Relaxed structures from a DFT study of interstitial O near the interface of amorphous Al2O3 on amorphous InGaZn4O7

They can include metastable forms and reference structures, such as a clean host or a free molecule. Learned potentials proposed many of the starting structures, and made any amorphous part.

A periodic cell (Al52Ga11In11O156Zn44, charge -2), relaxed in HSE06:
274
Lattice="11 0 0 0 11 0 0 0 25.5228" pbc="T T T"
Al 3.605 1.336 0.023
Zn 3.548 4.387 0.01
Zn 0.535 1.317 0.133
O 5.5 3.878 0.171
O 8.524 7.752 0.173
Al 10.676 4.572 0.314
Zn 10.477 7.892 0.295
Zn 2.208 6.987 0.396
Zn 5.079 8.628 0.375
Ga 6.631 0.489 0.497
O 6.962 9.716 0.587
In 7.558 5.818 0.667
O 3.194 8.842 0.768
Zn 8.614 2.273 1.416
O 2.989 5.594 1.41
O 6 7.187 1.429
O 3.953 1.837 1.686
O 10.432 1.53 1.804
O 6.867 1.341 2.109
O 7.764 3.962 2.056
O 10.86 4.453 2.101
O 0.896 7.577 2.096
In 7.747 8.445 2.103
In 5.711 3.172 2.256
Zn 4.45 6.496 2.369
O 8.642 6.573 2.548
Zn 1.357 5.673 2.559
Zn 2.368 8.897 2.607
Zn 10.745 10.873 2.785
O 9.539 9.351 2.928
O 1.69 10.674 3.016
Ga 3.062 0.939 3.054
Zn 0.333 2.762 3.131
O 4.847 4.843 3.297
Zn 10.489 7.68 3.503
In 8.941 4.802 3.62
O 3.806 7.905 3.603
O 6.964 9.58 3.625
O 2.176 2.432 3.779
O 4.404 0.003 3.863
Zn 6.309 0.633 3.873
O 5.578 2.528 4.351
O 1.959 5.445 4.431
Zn 5.312 8.9 4.435
Ga 8.643 9.999 4.575
O 10.211 3.365 4.666
In 3.42 3.832 4.651
O 10.274 0.147 4.766
Zn 5.759 5.662 4.811
O 0.901 8.358 4.853
O 9.961 6.27 4.989
Zn 2.591 7.312 5.036
O 7.584 4.981 5.265
Zn 0.964 10.292 5.29
O 7.692 0.41 5.368
O 6.332 7.32 5.528
In 0.384 4.798 5.711
O 8.912 8.589 5.726
Zn 4.272 0.39 5.769
Zn 9.439 1.523 5.945
Ga 8.107 6.831 5.88
O 4.651 4.6 6.074
O 2.418 0.186 6.219
In 6.462 3.176 6.184
O 5.192 9.712 6.191
O 1.826 3.557 6.632
In 10.711 7.904 6.576
O 3.25 7.751 6.788
O 5.396 1.428 7.013
Zn 6.687 10.781 6.958
Zn 1.551 1.633 7.054
O 8.224 2.456 7.157
Zn 5.314 8.11 7.225
O 0.553 6.14 7.368
O 0.652 9.521 7.403
Zn 2.692 9.543 7.517
O 10.723 1.451 7.591
O 8.723 6.887 7.691
Zn 4.705 5.088 7.955
Zn 2.352 6.737 8.141
O 6.281 4.04 8.173
Ga 1.977 3.823 8.499
O 5.586 6.747 8.531
O 6.861 9.65 8.511
Zn 4.279 1.182 8.598
Zn 9.751 2.852 8.577
Zn 0.046 10.838 8.692
Zn 7.074 2.401 8.826
Zn 7.309 5.639 8.842
O 2.581 2.12 8.883
Zn 10.214 5.712 8.901
O 3.866 10.296 8.878
O 3.111 5.138 9.028
In 8.439 8.491 9.198
O 0.358 3.999 9.312
O 8.773 4.473 9.371
O 2.184 7.933 9.583
O 9.534 10.169 9.761
O 5.752 1.443 9.918
O 8.62 2.07 10.131
O 10.324 7.232 10.105
Zn 5.746 10.235 10.128
O 1.193 -0.001 10.291
O 7.528 7.087 10.421
Zn 5.55 7.246 10.41
In 2.856 9.619 10.65
Ga 1.016 7.317 10.848
Ga 8.585 0.397 10.877
In 2.208 1.715 11.016
Ga 8.447 3.725 11.16
O 4.74 8.806 11.198
Zn 0.368 4.397 11.325
Zn 3.443 5.158 11.251
Ga 5.437 2.533 11.358
O 3.74 3.243 11.385
O 6.625 3.956 11.364
O 7.184 10.432 11.441
Zn 10.826 10.004 11.489
O 3.659 0.331 11.634
O 1.653 5.785 11.644
Zn 8.957 6.947 11.763
O 9.611 5.002 11.884
O 4.946 6.154 11.991
O 1.227 8.755 11.968
O 0.681 2.64 12.061
O 9.78 0.416 12.27
O 9.464 8.64 12.639
Zn 6.481 5.305 12.83
O 8.436 2.65 12.901
Zn 4.761 7.9 12.985
O 5.644 1.722 13.117
Ga 10.181 2.018 13.146
Zn 7.851 9.664 13.1
Al 4.163 0.613 13.274
O 8.006 6.255 13.629
Zn 0.083 8.509 13.734
O 3.057 1.775 13.833
Zn 9.786 5.447 13.941
O 3.078 7.629 13.985
Zn 1.511 2.831 14.079
Zn 4.292 3.292 14.076
O 6.347 8.418 14.079
Ga 7.124 2.42 14.162
O 10.6 3.752 14.244
O 4.287 10.137 14.238
O 2.726 4.548 14.3
O 6.196 4.077 14.432
O 0.396 6.693 14.432
Al 2.153 6.218 14.463
O 1.289 9.86 14.543
O 0.085 1.41 14.582
O 7.229 10.718 14.655
Al 7.58 7.417 14.93
Al 2.872 9.16 14.87
Al 5.78 9.832 15.278
Al 0.372 0.019 15.536
O 9.068 7.971 15.632
O 7.81 1.933 15.824
O 4.332 2.973 16.044
Al 10.726 3.612 15.988
O 9.736 10.466 15.991
Al 8.154 0.206 16.059
Al 6.105 4.916 16.083
Al 3.031 4.251 16.235
O 4.414 5.503 16.155
O 6.772 6.539 16.189
O 1.482 3.24 16.276
O 10.121 5.262 16.306
O 1.968 6.075 16.277
Al 0.227 6.707 16.396
O 3.338 8.845 16.494
O 5.329 0.176 16.582
O 0.602 8.504 16.728
O 6.384 8.946 16.712
Al 9.841 8.902 16.906
O 1.05 0.499 17.004
O 7.559 4.323 17.003
Al 4.801 1.746 17.164
O 9.897 2.821 17.268
Al 8.002 2.657 17.54
Al 3.485 6.265 17.544
Al 1.618 1.982 17.568
Al 8.84 5.582 17.634
Al 2.089 8.799 17.689
O 7.723 0.011 17.784
Al 6.383 7.48 17.802
O 10.105 7.036 17.879
O 3.276 1.533 18.048
O 3.098 4.564 18.045
Al 6.082 10.252 17.988
O 6.142 2.462 18.149
O 5 6.539 18.472
O 7.643 6.542 18.63
O 2.461 7.289 18.555
O 9.599 9.475 18.604
O 2.2 10.022 18.914
O 1.084 2.895 18.985
O 8.769 1.907 19.106
Al 10.199 3.056 19.125
O 9.231 4.601 19.141
O 5.925 8.826 19.076
Al 8.976 0.1 19.258
O 5.101 0.171 19.341
Al 3.312 0.319 19.322
Al 10.153 7.987 19.401
Al 2.5 4.099 19.619
Al 5.738 3.075 19.732
O 1.14 5.322 20.043
O 6.437 4.649 20.119
Al 5.211 5.912 20.101
O 0.701 8.32 20.142
O 3.959 3.052 20.192
Al 8.138 5.614 20.18
O 10.667 0.302 20.285
Al 2.036 6.996 20.291
Al 1.067 10.088 20.439
O 9.263 7.018 20.469
O 3.579 5.552 20.638
Al 5.032 8.623 20.576
O 7.781 10.783 20.579
O 2.403 0.4 20.822
Al 6.141 0.313 20.867
O 10.503 3.064 20.973
O 3.315 8.306 20.98
O 5.965 2.043 21.157
O 5.851 7.15 21.201
Al 0.506 4.437 21.409
Al 10.737 1.458 21.672
O 5.295 9.972 21.658
O 9.564 9.22 21.767
Al 4.354 2.574 21.885
O 2.114 3.802 21.997
O 8.335 5.594 22.03
O 1.829 6.634 22.127
Al 9.059 7.461 22.133
Al 8.436 10.48 22.251
O 0.973 10.034 22.377
Al 3.26 5.324 22.489
Al 2.338 0.292 22.579
O 9.24 1.143 22.553
Al 2.969 8.045 22.745
O 3.968 1.115 22.786
O 4.699 4.049 22.844
O 1.067 1.608 22.939
O 6.828 0.322 22.998
O 10.754 4.855 22.966
O 7.623 7.951 23.016
Al 5.982 7.208 23.079
O 4.211 6.801 23.157
Al 8.922 4.649 23.334
O 10.419 7.491 23.334
Al 10.579 9.324 23.338
O 7.545 3.393 23.408
Al 5.065 10.547 23.382
Al 7.889 1.667 23.544
O 3.264 9.819 23.485
Al 0.811 6.358 23.646
Al 1.63 3.26 23.734
Al 6.036 4.215 24.013
O 8.932 9.991 23.984
O 2.264 5.068 24.068
O 5.738 8.856 24.093
O 6.524 5.875 24.228
O 1.943 7.843 24.226
Al 7.676 8.897 24.552
O 2.992 2.723 24.749
Al 2.112 9.556 24.98
O 5.037 0.402 25.081
O 0.373 3.155 25.068
O 9.061 4.755 25.125
O 0.296 9.538 25.067
O 7.979 1.492 25.272
O 0.347 6.137 25.427
O 2.166 0.308 25.472

A periodic cell (Al52Ga11In11O156Zn44, charge -2), relaxed in HSE06:
274
Lattice="11 0 0 0 11 0 0 0 25.5228" pbc="T T T"
Al 3.602 1.337 -0.002
Zn 3.538 4.388 0.03
Zn 0.539 1.327 0.15
O 5.489 3.872 0.173
O 8.531 7.753 0.17
Al 10.663 4.58 0.33
Zn 2.2 6.989 0.38
Zn 10.483 7.903 0.388
Zn 5.06 8.62 0.365
Ga 6.612 0.475 0.505
O 6.962 9.706 0.568
In 7.541 5.812 0.676
O 3.17 8.839 0.742
Zn 8.607 2.247 1.416
O 2.969 5.606 1.41
O 5.974 7.194 1.415
O 3.95 1.82 1.666
O 10.43 1.526 1.805
O 6.855 1.323 2.109
O 7.767 3.932 2.057
O 10.848 4.461 2.115
O 0.866 7.588 2.109
In 7.738 8.436 2.1
In 5.712 3.163 2.258
Zn 4.438 6.497 2.375
O 8.571 6.543 2.531
Zn 1.344 5.686 2.573
Zn 2.365 8.907 2.598
Zn 10.762 10.864 2.798
O 9.537 9.347 2.913
O 1.699 10.692 2.911
Ga 3.062 0.94 3.049
Zn 0.333 2.756 3.136
O 4.839 4.836 3.282
In 8.951 4.792 3.613
Zn 10.505 7.716 3.571
O 3.791 7.914 3.595
O 6.954 9.585 3.607
O 2.181 2.437 3.768
O 4.388 0.008 3.884
Zn 6.292 0.635 3.889
O 5.588 2.53 4.343
O 1.963 5.449 4.436
Zn 5.314 8.891 4.433
Ga 8.628 10.003 4.56
O 10.22 3.349 4.676
In 3.417 3.829 4.661
O 10.27 0.144 4.761
Zn 5.774 5.644 4.788
O 0.897 8.373 4.902
O 9.98 6.25 4.961
Zn 2.585 7.324 5.042
O 7.598 4.978 5.26
O 7.69 0.409 5.365
Zn 0.891 10.289 5.427
O 6.328 7.309 5.505
In 0.396 4.783 5.722
O 8.926 8.565 5.662
Zn 4.253 0.351 5.802
Zn 9.454 1.527 5.944
Ga 8.104 6.827 5.859
O 4.67 4.594 6.059
In 6.468 3.16 6.183
O 5.23 9.704 6.186
O 2.405 0.163 6.261
O 1.854 3.549 6.645
In 10.683 7.884 6.622
O 3.26 7.747 6.789
O 5.386 1.424 7.013
Zn 6.694 10.792 6.977
Zn 1.588 1.631 7.117
O 8.238 2.449 7.151
Zn 5.31 8.108 7.219
O 0.564 6.128 7.369
O 0.596 9.537 7.427
O 10.742 1.439 7.598
Zn 2.655 9.502 7.577
O 8.755 6.915 7.666
Zn 4.739 5.096 7.929
Zn 2.367 6.715 8.139
O 6.308 4.045 8.158
Ga 2.002 3.811 8.528
O 5.619 6.752 8.521
O 6.898 9.673 8.533
Zn 4.283 1.19 8.626
Zn 9.78 2.847 8.578
Zn 7.108 2.413 8.823
Zn 7.334 5.645 8.837
Zn 0.077 10.87 8.763
Zn 10.237 5.702 8.92
O 3.888 10.292 8.863
O 2.596 2.123 8.951
O 3.154 5.136 9
In 8.471 8.506 9.217
O 0.365 3.997 9.298
O 8.784 4.469 9.356
O 2.142 8.02 9.488
O 9.568 10.174 9.807
O 5.794 1.453 9.904
O 8.652 2.068 10.133
O 10.325 7.246 10.095
Zn 5.75 10.243 10.147
O 1.222 0.058 10.372
O 7.56 7.087 10.419
Zn 5.593 7.246 10.407
In 2.877 9.638 10.64
Ga 1.033 7.351 10.801
Ga 8.597 0.401 10.895
In 2.252 1.735 11.2
Ga 8.47 3.715 11.153
Zn 3.513 5.176 11.187
O 4.743 8.777 11.19
Zn 0.391 4.422 11.321
Ga 5.475 2.516 11.356
O 3.799 3.271 11.42
O 6.651 3.947 11.362
O 1.715 5.781 11.441
O 7.188 10.444 11.459
O 3.803 0.312 11.566
Zn 10.858 10.034 11.561
Zn 8.975 6.959 11.783
O 9.616 4.996 11.869
O 1.277 8.77 11.936
O 4.998 6.143 11.989
O 0.631 2.694 12.123
O 9.761 0.413 12.311
O 9.483 8.635 12.684
Zn 6.516 5.277 12.845
O 8.426 2.64 12.905
Zn 4.791 7.877 12.981
O 5.628 1.729 13.146
Zn 7.882 9.684 13.112
Al 4.181 0.583 13.243
Ga 10.158 2.02 13.198
O 2.95 1.736 13.563
O 8.013 6.245 13.662
Zn 0.14 8.415 13.727
Zn 9.844 5.453 13.879
Zn 4.246 3.268 13.968
O 0.45 6.552 13.994
O 3.127 7.576 14.006
O 6.369 8.456 14.072
Ga 7.133 2.404 14.184
Zn 1.472 2.79 14.172
O 2.71 4.505 14.303
O 4.281 10.145 14.263
O 10.477 3.736 14.416
Al 2.104 6.183 14.412
O 0.126 1.323 14.55
O 6.199 4.047 14.454
O 1.309 9.769 14.578
O 7.248 10.759 14.663
Al 7.558 7.415 14.949
Al 2.906 9.098 14.882
Al 5.803 9.861 15.276
Al 0.372 10.946 15.535
O 7.849 1.94 15.839
O 8.967 7.872 15.822
O 4.179 2.8 15.907
O 9.747 10.389 16.018
Al 8.194 0.201 16.074
Al 10.77 3.739 16.124
Al 6.188 4.929 16.063
Al 3.051 4.181 16.212
O 4.468 5.343 16.227
O 2.044 6.08 16.225
O 6.61 6.604 16.155
O 1.485 3.197 16.295
O 3.364 8.791 16.526
O 5.317 0.186 16.59
O 10.465 5.368 16.69
O 6.387 8.996 16.721
O 0.619 8.479 16.796
O 7.711 4.416 16.924
O 1.114 0.41 16.995
Al 9.85 8.811 16.995
Al 4.771 1.75 17.129
Al 0.609 6.681 17.212
O 9.925 2.829 17.311
Al 8.035 2.727 17.505
Al 3.477 6.242 17.482
Al 1.599 1.932 17.581
Al 8.942 5.702 17.717
Al 2.09 8.916 17.675
O 7.716 0.066 17.789
Al 6.341 7.518 17.775
O 3.045 4.561 18.043
Al 6.091 10.292 17.992
O 3.27 1.542 18.071
O 6.103 2.583 18.059
O 10.123 7.174 18.167
O 2.161 7.187 18.427
O 4.879 6.668 18.495
O 7.582 6.545 18.595
O 9.587 9.575 18.645
O 1.07 2.871 18.999
O 2.287 10.017 18.979
O 8.718 1.971 19.122
O 5.929 8.869 19.079
Al 8.944 0.173 19.241
Al 10.176 3.087 19.157
O 9.207 4.638 19.195
O 5.14 0.243 19.354
Al 3.353 0.369 19.374
Al 2.474 4.077 19.625
Al 5.713 3.078 19.697
Al 10.03 8.215 19.677
O 1.084 5.317 20.024
O 6.374 4.674 20.088
Al 5.148 5.936 20.081
O 3.941 3.035 20.195
Al 8.057 5.625 20.187
O 0.695 8.376 20.219
O 10.682 0.339 20.298
Al 1.962 6.992 20.291
O 9.1 7.058 20.502
Al 1.093 10.136 20.475
O 3.525 5.543 20.612
Al 5.024 8.623 20.558
O 7.784 10.805 20.573
Al 6.152 0.332 20.905
O 2.412 0.427 20.861
O 3.299 8.261 20.927
O 10.481 3.078 20.993
O 5.976 2.075 21.146
O 5.83 7.145 21.192
Al 0.48 4.45 21.42
O 5.263 9.976 21.637
Al 10.736 1.477 21.691
O 9.56 9.181 21.688
Al 4.37 2.578 21.886
O 2.09 3.821 21.989
O 8.31 5.557 22.056
O 1.794 6.623 22.115
Al 9.003 7.395 22.183
Al 8.456 10.472 22.214
O 0.945 10.078 22.407
Al 3.234 5.318 22.481
Al 2.329 0.324 22.625
O 9.236 1.138 22.556
Al 2.95 8.038 22.714
O 3.977 1.127 22.8
O 4.685 4.059 22.837
O 1.059 1.643 22.949
O 6.816 0.313 22.957
O 10.739 4.849 22.984
O 7.591 7.939 23.03
O 4.183 6.798 23.132
Al 5.95 7.202 23.081
O 10.4 7.479 23.313
Al 10.576 9.299 23.336
O 7.524 3.372 23.427
Al 8.912 4.611 23.352
Al 5.05 10.528 23.373
Al 7.874 1.646 23.543
O 3.253 9.805 23.45
Al 1.616 3.281 23.744
Al 0.791 6.358 23.655
O 8.932 9.959 23.924
Al 6.018 4.213 24.018
O 2.249 5.078 24.067
O 5.711 8.854 24.081
O 6.491 5.876 24.235
O 1.924 7.84 24.198
Al 7.673 8.889 24.553
O 2.988 2.739 24.745
Al 2.092 9.549 24.954
O 5.029 0.387 25.07
O 0.372 3.168 25.087
O 9.047 4.746 25.134
O 0.279 9.516 25.07
O 7.974 1.452 25.267
O 2.157 0.318 25.369
O 0.332 6.146 25.434

A periodic cell (Al52Ga11In11O156Zn44, charge +2), relaxed in HSE06:
274
Lattice="11 0 0 0 11 0 0 0 25.5228" pbc="T T T"
Al 3.652 1.349 0.075
Zn 3.628 4.412 0.091
Zn 0.606 1.384 0.202
O 5.581 3.934 0.184
O 8.566 7.767 0.157
Al 10.708 4.625 0.331
Zn 2.234 6.992 0.357
Zn 10.524 7.931 0.407
Zn 5.097 8.653 0.417
Ga 6.651 0.514 0.501
O 6.994 9.739 0.586
In 7.588 5.817 0.697
O 3.202 8.851 0.76
Zn 8.643 2.303 1.41
O 3.01 5.641 1.426
O 6.033 7.209 1.43
O 4.002 1.874 1.717
O 10.459 1.576 1.821
O 0.872 7.622 2.049
O 6.9 1.37 2.103
O 7.798 3.986 2.074
O 10.883 4.517 2.113
In 7.759 8.458 2.126
In 5.752 3.202 2.296
Zn 4.481 6.534 2.391
O 8.685 6.599 2.545
Zn 1.379 5.726 2.576
Zn 2.362 8.917 2.618
Zn 10.732 10.924 2.82
O 9.545 9.374 2.956
O 1.696 10.707 3.038
Ga 3.075 0.972 3.063
Zn 0.357 2.828 3.151
O 4.896 4.884 3.317
Zn 10.506 7.705 3.509
In 8.959 4.84 3.647
O 3.803 7.928 3.612
O 6.971 9.571 3.661
O 4.44 0.01 3.82
Zn 6.356 0.629 3.84
O 2.201 2.473 3.789
O 5.557 2.525 4.384
O 1.962 5.482 4.446
Zn 5.264 8.984 4.442
In 3.443 3.891 4.635
Ga 8.664 9.997 4.618
O 10.234 3.421 4.689
O 10.288 0.161 4.798
Zn 5.772 5.745 4.848
O 0.96 8.39 4.807
O 9.974 6.332 5.029
Zn 2.637 7.315 5.08
Zn 1.046 10.343 5.222
O 7.594 5.029 5.285
O 7.681 0.409 5.369
O 6.372 7.391 5.578
Zn 4.325 0.579 5.678
In 0.39 4.866 5.752
O 8.946 8.634 5.835
Zn 9.429 1.56 5.923
Ga 8.143 6.863 5.936
O 4.656 4.651 6.084
O 2.469 0.316 6.154
In 6.467 3.242 6.184
O 4.993 9.754 6.219
In 10.8 7.965 6.548
O 1.822 3.644 6.686
O 3.27 7.694 6.858
Zn 6.619 10.777 6.893
O 5.424 1.461 7.047
Zn 1.545 1.72 6.984
O 8.209 2.477 7.143
Zn 5.384 8.118 7.233
Zn 2.939 9.63 7.305
O 0.844 9.518 7.364
O 0.534 6.204 7.457
O 10.734 1.514 7.57
O 8.694 6.85 7.769
Zn 4.67 5.123 7.969
O 6.231 4.022 8.204
Zn 2.314 6.84 8.266
O 6.761 9.571 8.389
Zn 9.709 2.88 8.529
Ga 1.967 3.876 8.538
Zn 0.083 10.837 8.514
Zn 4.241 1.213 8.566
O 5.601 6.739 8.558
Zn 6.99 2.346 8.785
Zn 7.292 5.592 8.84
O 2.581 2.168 8.907
O 3.866 10.315 8.904
Zn 10.201 5.756 8.992
O 3.109 5.163 9.142
In 8.309 8.457 9.158
O 0.391 4.05 9.426
O 8.775 4.441 9.377
O 9.559 10.082 9.587
O 5.699 1.362 9.938
O 2.197 7.773 9.9
Zn 5.666 10.185 10.003
O 8.595 1.988 10.068
O 1.212 10.982 10.158
O 10.308 7.125 10.41
Zn 5.524 7.239 10.419
O 7.51 7.074 10.471
In 2.856 9.604 10.623
Ga 8.556 0.282 10.677
In 2.156 1.704 10.963
Ga 8.424 3.617 11.109
Ga 0.986 7.243 11.137
Zn 3.44 5.097 11.215
O 4.72 8.812 11.216
Zn 10.89 10.035 11.207
O 7.217 10.222 11.205
Ga 5.393 2.416 11.395
O 6.609 3.811 11.36
Zn 0.387 4.34 11.391
O 3.701 3.167 11.537
O 3.41 0.275 11.816
O 9.596 4.835 11.881
Zn 8.862 6.876 11.851
O 4.911 6.11 11.962
O 0.618 2.54 12.104
O 1.663 5.744 12.066
O 0.969 8.79 12.118
O 9.658 0.147 12.166
Zn 6.398 5.193 12.763
O 8.47 2.51 12.908
Ga 10.137 1.727 13.008
Zn 4.707 7.837 12.972
Zn 7.674 9.735 12.979
O 5.572 1.57 13.134
Al 4.012 0.542 13.42
O 8.971 8.344 13.404
O 7.951 6.039 13.595
Zn 10.878 8.574 13.747
Zn 9.637 5.122 13.814
O 2.975 7.546 13.864
Zn 4.247 3.239 14.01
Al 1.991 6.072 14.015
O 6.296 8.413 14.044
Ga 7.105 2.302 14.132
O 3.061 1.694 14.233
Zn 1.423 2.73 14.175
O 2.703 4.444 14.245
O 6.178 3.962 14.322
O 0.236 6.669 14.301
O 0.086 1.193 14.409
O 4.155 10.023 14.359
O 10.637 3.769 14.553
O 7.171 10.77 14.595
Al 7.721 7.463 14.663
Al 2.807 8.927 14.934
O 1.185 9.619 14.862
Al 5.752 9.813 15.199
Al 0.296 10.971 15.566
O 7.893 1.929 15.834
Al 8.094 0.195 16.019
Al 5.92 4.797 15.965
O 4.37 5.687 15.993
O 6.831 6.449 16.02
O 9.644 10.332 15.959
O 4.58 3.247 16.117
Al 3.022 4.405 16.141
O 1.89 6.022 16.06
Al 0.268 6.705 16.106
O 8.916 7.646 16.124
O 1.535 3.275 16.315
Al 10.816 3.86 16.264
O 5.369 0.227 16.516
O 3.139 8.412 16.582
O 10.122 5.482 16.663
O 6.246 8.949 16.653
O 7.515 4.32 16.927
Al 8.349 5.937 16.954
Al 9.698 8.932 17.032
O 0.805 0.595 17.056
Al 4.904 1.826 17.074
O 0.315 8.212 17.081
Al 3.405 6.509 17.316
Al 1.728 1.954 17.461
Al 8.038 2.701 17.516
O 9.957 2.969 17.476
Al 6.31 7.537 17.718
O 7.703 10.934 17.736
Al 1.907 8.672 17.832
O 3.362 1.481 17.871
O 3.099 4.712 17.945
Al 6.033 10.272 17.944
O 6.225 2.43 18.144
O 4.92 6.652 18.355
O 7.684 6.626 18.474
O 2.326 7.178 18.604
O 9.488 9.453 18.705
O 2.211 10.086 18.799
O 1.28 2.74 18.976
O 5.989 8.851 19.039
O 8.747 1.881 19.074
Al 8.81 0.109 19.209
Al 3.358 0.372 19.246
O 9.873 4.521 19.247
O 5.11 0.167 19.333
Al 10.506 2.404 19.255
Al 2.523 4.112 19.472
Al 5.746 3.091 19.683
Al 5.043 5.916 19.93
O 8.897 4.492 19.989
O 6.339 4.73 19.963
O 10.694 0.44 20.077
O 3.965 3.072 20.096
O 1.092 5.197 20.082
Al 9.999 8.545 20.098
Al 7.703 6.048 20.247
O 0.73 8.479 20.191
Al 2.034 6.937 20.317
Al 1.148 10.249 20.318
O 9.146 7.12 20.452
Al 5.114 8.613 20.535
O 3.497 5.551 20.595
O 7.733 10.786 20.579
O 2.459 0.429 20.777
Al 6.097 0.351 20.896
O 3.395 8.27 20.919
O 10.696 2.816 21.032
O 6.025 7.052 20.993
O 5.962 2.095 21.12
Al 0.603 4.24 21.468
O 9.542 9.265 21.658
O 5.333 9.932 21.662
Al 4.327 2.648 21.842
Al 10.862 1.231 21.855
O 2.243 3.753 22.071
O 8.284 5.677 22.093
O 1.855 6.651 22.107
Al 9.026 7.36 22.219
O 0.745 10.397 22.269
Al 8.361 10.483 22.258
Al 3.306 5.316 22.496
Al 2.398 0.379 22.572
O 9.252 1.088 22.551
O 4.036 1.141 22.719
Al 3.029 8.051 22.7
O 4.76 4.1 22.803
O 10.754 4.854 22.903
O 6.824 0.35 22.975
O 4.287 6.821 23.027
O 7.605 8.044 22.965
O 1.181 1.66 23.072
Al 6.018 7.223 23.12
O 10.472 7.554 23.224
Al 8.945 4.643 23.337
O 7.58 3.408 23.376
Al 10.585 9.382 23.359
O 3.194 9.871 23.398
Al 5.077 10.564 23.38
Al 7.913 1.685 23.537
Al 0.838 6.384 23.619
Al 1.745 3.288 23.831
O 8.942 9.961 23.923
Al 6.072 4.24 24.011
O 2.324 5.119 24.077
O 5.72 8.861 24.106
O 6.561 5.909 24.227
O 1.999 7.874 24.175
Al 7.688 8.91 24.586
O 3.127 2.76 24.783
O 0.331 9.552 25.017
Al 2.142 9.585 24.988
O 5.052 0.398 25.074
O 0.47 3.223 25.123
O 9.092 4.763 25.118
O 8.005 1.497 25.258
O 0.354 6.186 25.372
O 2.21 0.33 25.516
